Relaxed structures from a DFT study of SiI2 adsorbed on Si-terminated Mo5Si3(110)

They can include metastable forms and reference structures, such as a clean host or a free molecule. Learned potentials proposed many of the starting structures, and made any amorphous part.

A slab (I2Mo30Si25), relaxed in rev-vdW-DF2 with the first 21 atoms held:
57
Lattice="10.0396 0 0 -0.743 10.012 0 0 0 25" pbc="T T F"
Si 9.141 0.834 6
Si 7.344 2.503 6
Si 5.547 4.172 6
Si 3.75 5.84 6
Si 1.953 7.509 6
Si 0.156 9.178 6
Mo 6.842 0.161 7.01
Mo 1.4 1.508 7.01
Mo 3.248 3.498 7.01
Mo 7.846 4.845 7.01
Mo -0.346 6.835 7.01
Mo 4.251 8.183 7.01
Si 4.121 0.834 7.129
Si 0.527 4.172 7.129
Si 6.973 7.509 7.129
Mo 8.93 2.409 8.058
Mo 5.758 2.597 8.058
Mo 5.335 5.746 8.058
Mo 2.164 5.935 8.058
Mo 1.741 9.083 8.058
Mo 8.61 9.272 8.058
Mo 5.003 0.016 9.426
Si 0.778 0.831 9.381
Si 7.465 0.836 9.38
Mo 3.24 1.652 9.426
Mo 1.411 3.351 9.418
Si 3.877 4.169 9.381
Si 7.229 4.181 9.404
Mo -0.358 4.993 9.438
Mo 7.858 6.687 9.436
Si 0.27 7.499 9.403
Si 3.624 7.511 9.38
Mo 6.09 8.328 9.421
Mo 8.942 2.429 10.731
Mo 5.755 2.591 10.724
Mo 5.358 5.757 10.733
Mo 2.144 5.921 10.731
Mo 1.747 9.087 10.724
Mo 8.6 9.248 10.733
Mo 6.838 0.152 11.735
Mo 1.407 1.514 11.735
Mo 3.242 3.491 11.734
Mo 4.259 8.188 11.735
Si 4.122 0.834 11.835
Si 0.552 4.149 11.808
Si 6.952 7.528 11.811
Mo 7.815 4.807 11.869
Mo -0.311 6.869 11.869
Si 9.142 0.834 12.748
Si 3.749 5.839 12.748
Si 7.345 2.468 12.773
Si 5.514 4.168 12.775
Si 1.988 7.51 12.774
Si 0.157 9.211 12.776
Si 8.779 5.832 13.932
I 0.203 4.484 15.466
I 7.326 7.189 15.471

A slab (I2Mo30Si25), relaxed in rev-vdW-DF2 with the first 21 atoms held:
57
Lattice="10.0396 0 0 -0.743 10.012 0 0 0 25" pbc="T T F"
Si 9.141 0.834 6
Si 7.344 2.503 6
Si 5.547 4.172 6
Si 3.75 5.84 6
Si 1.953 7.509 6
Si 0.156 9.178 6
Mo 6.842 0.161 7.01
Mo 1.4 1.508 7.01
Mo 3.248 3.498 7.01
Mo 7.846 4.845 7.01
Mo -0.346 6.835 7.01
Mo 4.251 8.183 7.01
Si 4.121 0.834 7.129
Si 0.527 4.172 7.129
Si 6.973 7.509 7.129
Mo 8.93 2.409 8.058
Mo 5.758 2.597 8.058
Mo 5.335 5.746 8.058
Mo 2.164 5.935 8.058
Mo 1.741 9.083 8.058
Mo 8.61 9.272 8.058
Mo 5.011 0.017 9.422
Si 0.752 0.837 9.382
Si 7.474 0.841 9.396
Mo 3.236 1.651 9.413
Mo 1.411 3.357 9.431
Si 7.225 4.149 9.382
Si 3.89 4.158 9.38
Mo -0.351 4.993 9.431
Mo 7.852 6.687 9.413
Si 0.265 7.525 9.38
Si 3.628 7.511 9.375
Mo 6.092 8.336 9.422
Mo 5.348 5.768 10.729
Mo 2.145 5.914 10.73
Mo 1.762 9.098 10.729
Mo 8.949 2.429 10.789
Mo 5.744 2.578 10.767
Mo 8.591 9.256 10.767
Mo 1.472 1.521 11.705
Mo 3.242 3.5 11.729
Mo 7.853 4.918 11.705
Mo -0.344 6.83 11.729
Mo 4.236 8.166 11.726
Mo 6.831 0.149 11.82
Si 4.114 0.85 11.787
Si 6.989 7.503 11.787
Si 0.523 4.168 11.851
Si 9.251 0.831 12.802
Si 7.332 2.613 12.802
Si 5.542 4.22 12.766
Si 3.743 5.847 12.77
Si 1.96 7.503 12.77
Si 0.205 9.177 12.766
I 5.539 9.57 14.56
Si 8.065 1.478 14.708
I 8.818 2.288 16.939
